Relaxed structures: Fm-3m Au(111) on Fm-3m LaP(100)

15 cells of Au(111) on 6 of LaP(100), with [10-1] along [011]; the film is strained by +1.9% and −1.9% in the plane and +0.0% along its normal. The learned potential PET-MAD placed the film on the substrate, for up to three pairs of terminations. DFT then relaxed up to 6 Å on each side of the interface, with the rest of the substrate held and the rest of the film rigid, and the same atoms of each slab alone.

The interface (Au75La48P48), relaxed in r2SCAN+rVV10:
171
Lattice="-8.5556 0 0 -4.2778 -12.8334 0 0 0 48" pbc="T T F"
P -8.557 -12.824 7.394
P -4.279 -12.824 7.394
La -10.692 -10.682 7.445
La -6.415 -10.682 7.445
P -8.557 -8.546 7.394
P -4.279 -8.546 7.394
La -6.415 -6.405 7.445
La -2.137 -6.405 7.445
P -8.557 -4.268 7.394
P -4.279 -4.268 7.394
La -6.415 -2.127 7.445
La -2.137 -2.127 7.445
La -8.553 -12.825 10.388
La -4.275 -12.825 10.388
P -10.701 -10.69 10.356
P -6.423 -10.69 10.356
La -8.553 -8.547 10.388
La -4.275 -8.547 10.388
P -6.423 -6.412 10.356
P -2.145 -6.412 10.356
La -8.553 -4.27 10.388
La -4.275 -4.27 10.388
P -6.423 -2.134 10.356
P -2.145 -2.134 10.356
La -10.694 -10.694 13.368
La -6.417 -10.694 13.368
P -8.556 -8.556 13.368
P -4.278 -8.556 13.368
La -6.417 -6.417 13.368
La -2.139 -6.417 13.368
P -8.556 -4.278 13.368
P -4.278 -4.278 13.368
La -6.417 -2.139 13.368
La -2.139 -2.139 13.368
P -4.278 0 13.368
P 0 0 13.368
P -10.694 -10.694 16.393
P -6.417 -10.694 16.393
La -8.556 -8.556 16.393
La -4.278 -8.556 16.393
P -6.417 -6.417 16.393
P -2.139 -6.417 16.393
La -8.556 -4.278 16.393
La -4.278 -4.278 16.393
P -6.417 -2.139 16.393
P -2.139 -2.139 16.393
La -4.278 0 16.393
La 0 0 16.393
La -10.694 -10.694 19.418
La -6.417 -10.694 19.418
P -8.556 -8.556 19.418
P -4.278 -8.556 19.418
La -6.417 -6.417 19.418
La -2.139 -6.417 19.418
P -8.556 -4.278 19.418
P -4.278 -4.278 19.418
La -6.417 -2.139 19.418
La -2.139 -2.139 19.418
P -4.278 0 19.418
P 0 0 19.418
P -10.694 -10.694 22.443
P -6.417 -10.694 22.443
La -8.556 -8.556 22.443
La -4.278 -8.556 22.443
P -6.417 -6.417 22.443
P -2.139 -6.417 22.443
La -8.556 -4.278 22.443
La -4.278 -4.278 22.443
P -6.417 -2.139 22.443
P -2.139 -2.139 22.443
La -4.278 0 22.443
La 0 0 22.443
La -6.412 -10.69 25.427
La -6.414 -6.422 25.427
P -8.553 -4.276 25.439
P -4.275 -4.275 25.438
La -2.135 -2.15 25.436
La -6.414 -2.126 25.437
P -8.551 -0.002 25.44
P -4.274 -0.001 25.441
La -10.692 -10.693 25.467
P -8.575 -8.555 25.482
P -4.251 -8.557 25.479
La -10.692 -6.417 25.466
P -6.412 -10.707 28.317
P -6.404 -6.406 28.317
La -8.518 -4.272 28.385
La -4.3 -4.267 28.384
La -4.241 -0.003 28.39
La -0.023 -0.005 28.389
La -8.545 -8.558 28.468
La -4.275 -8.556 28.466
P -2.129 -2.224 28.456
P -6.408 -2.052 28.46
P -10.692 -10.71 28.62
P -2.132 -6.399 28.611
Au -6.369 -11.074 30.742
Au -6.365 -5.973 30.731
Au -2.102 -3.273 30.799
Au -6.387 -0.985 30.802
Au -12.046 -11.065 30.939
Au -3.484 -6.018 30.931
Au -9.239 -11.075 30.981
Au -9.222 -6.018 30.966
Au -10.641 -8.542 31.143
Au -7.808 -3.422 31.233
Au -4.946 -3.415 31.242
Au -3.527 -0.827 31.23
Au -0.68 -0.826 31.239
Au -7.756 -8.531 31.328
Au -4.974 -8.519 31.339
Au -2.103 -5.04 33.343
Au -12.029 -12.796 33.409
Au -9.281 -12.794 33.415
Au -4.951 -10.342 33.44
Au -7.785 -5.178 33.403
Au -4.96 -5.186 33.39
Au -6.381 -12.797 33.513
Au -7.798 -10.33 33.457
Au -10.658 -10.228 33.488
Au -9.261 -7.637 33.52
Au -3.494 -7.637 33.523
Au -9.254 -2.568 33.512
Au -3.515 -2.565 33.517
Au -6.384 -2.514 33.543
Au -6.379 -7.675 33.587
Au -10.68 -11.928 35.83
Au -7.828 -11.928 35.83
Au -4.976 -11.928 35.83
Au -9.254 -9.361 35.83
Au -6.402 -9.361 35.83
Au -3.55 -9.361 35.83
Au -10.68 -6.794 35.83
Au -7.828 -6.794 35.83
Au -4.976 -6.794 35.83
Au -9.254 -4.228 35.83
Au -6.402 -4.228 35.83
Au -3.55 -4.228 35.83
Au -7.828 -1.661 35.83
Au -4.976 -1.661 35.83
Au -2.124 -1.661 35.83
Au -12.104 -11.065 38.199
Au -9.252 -11.065 38.199
Au -6.4 -11.065 38.199
Au -10.678 -8.498 38.199
Au -7.826 -8.498 38.199
Au -4.974 -8.498 38.199
Au -9.252 -5.931 38.199
Au -6.4 -5.931 38.199
Au -3.549 -5.931 38.199
Au -7.826 -3.365 38.199
Au -4.974 -3.365 38.199
Au -2.123 -3.365 38.199
Au -6.4 -0.798 38.199
Au -3.549 -0.798 38.199
Au -0.697 -0.798 38.199
Au -12.102 -12.763 40.626
Au -9.25 -12.763 40.626
Au -6.398 -12.763 40.626
Au -10.676 -10.196 40.626
Au -7.824 -10.196 40.626
Au -4.972 -10.196 40.626
Au -9.25 -7.63 40.626
Au -6.398 -7.63 40.626
Au -3.546 -7.63 40.626
Au -7.824 -5.063 40.626
Au -4.972 -5.063 40.626
Au -2.12 -5.063 40.626
Au -9.25 -2.496 40.626
Au -6.398 -2.496 40.626
Au -3.546 -2.496 40.626

The strained slab of Fm-3m Au(111) alone (Au75), relaxed in r2SCAN+rVV10:
75
Lattice="-8.5556 0 0 -4.2778 -12.8334 0 0 0 23.04" pbc="T T F"
Au -12.044 -11.146 6.806
Au -9.192 -11.147 6.806
Au -6.34 -11.147 6.806
Au -10.618 -8.58 6.806
Au -7.766 -8.58 6.807
Au -4.914 -8.579 6.807
Au -9.192 -6.013 6.806
Au -6.34 -6.013 6.807
Au -3.488 -6.012 6.806
Au -7.766 -3.446 6.806
Au -4.915 -3.446 6.806
Au -2.063 -3.446 6.806
Au -6.341 -0.879 6.806
Au -3.489 -0.88 6.806
Au -0.637 -0.879 6.806
Au -12.052 -12.815 9.181
Au -9.2 -12.816 9.181
Au -6.348 -12.816 9.181
Au -10.626 -10.249 9.181
Au -7.774 -10.25 9.181
Au -4.922 -10.249 9.181
Au -9.2 -7.682 9.181
Au -6.348 -7.683 9.181
Au -3.496 -7.682 9.181
Au -7.774 -5.116 9.181
Au -4.922 -5.116 9.181
Au -2.07 -5.115 9.181
Au -9.2 -2.549 9.181
Au -6.348 -2.548 9.181
Au -3.496 -2.549 9.181
Au -10.646 -11.919 11.526
Au -7.794 -11.919 11.526
Au -4.942 -11.919 11.526
Au -9.22 -9.353 11.526
Au -6.368 -9.353 11.526
Au -3.516 -9.353 11.526
Au -10.646 -6.786 11.526
Au -7.794 -6.786 11.526
Au -4.942 -6.786 11.526
Au -9.22 -4.219 11.526
Au -6.368 -4.219 11.526
Au -3.516 -4.219 11.526
Au -7.794 -1.652 11.526
Au -4.942 -1.652 11.526
Au -2.09 -1.652 11.526
Au -12.07 -11.056 13.896
Au -9.219 -11.056 13.896
Au -6.367 -11.056 13.896
Au -10.645 -8.489 13.896
Au -7.793 -8.489 13.896
Au -4.941 -8.489 13.896
Au -9.219 -5.923 13.896
Au -6.367 -5.923 13.896
Au -3.515 -5.923 13.896
Au -7.793 -3.356 13.896
Au -4.941 -3.356 13.896
Au -2.089 -3.356 13.896
Au -6.367 -0.789 13.896
Au -3.515 -0.789 13.896
Au -0.663 -0.789 13.896
Au -12.068 -12.755 16.322
Au -9.216 -12.755 16.322
Au -6.364 -12.755 16.322
Au -10.642 -10.188 16.322
Au -7.79 -10.188 16.322
Au -4.939 -10.188 16.322
Au -9.216 -7.621 16.322
Au -6.364 -7.621 16.322
Au -3.513 -7.621 16.322
Au -7.79 -5.054 16.322
Au -4.939 -5.054 16.322
Au -2.087 -5.054 16.322
Au -9.216 -2.488 16.322
Au -6.364 -2.488 16.322
Au -3.513 -2.488 16.322
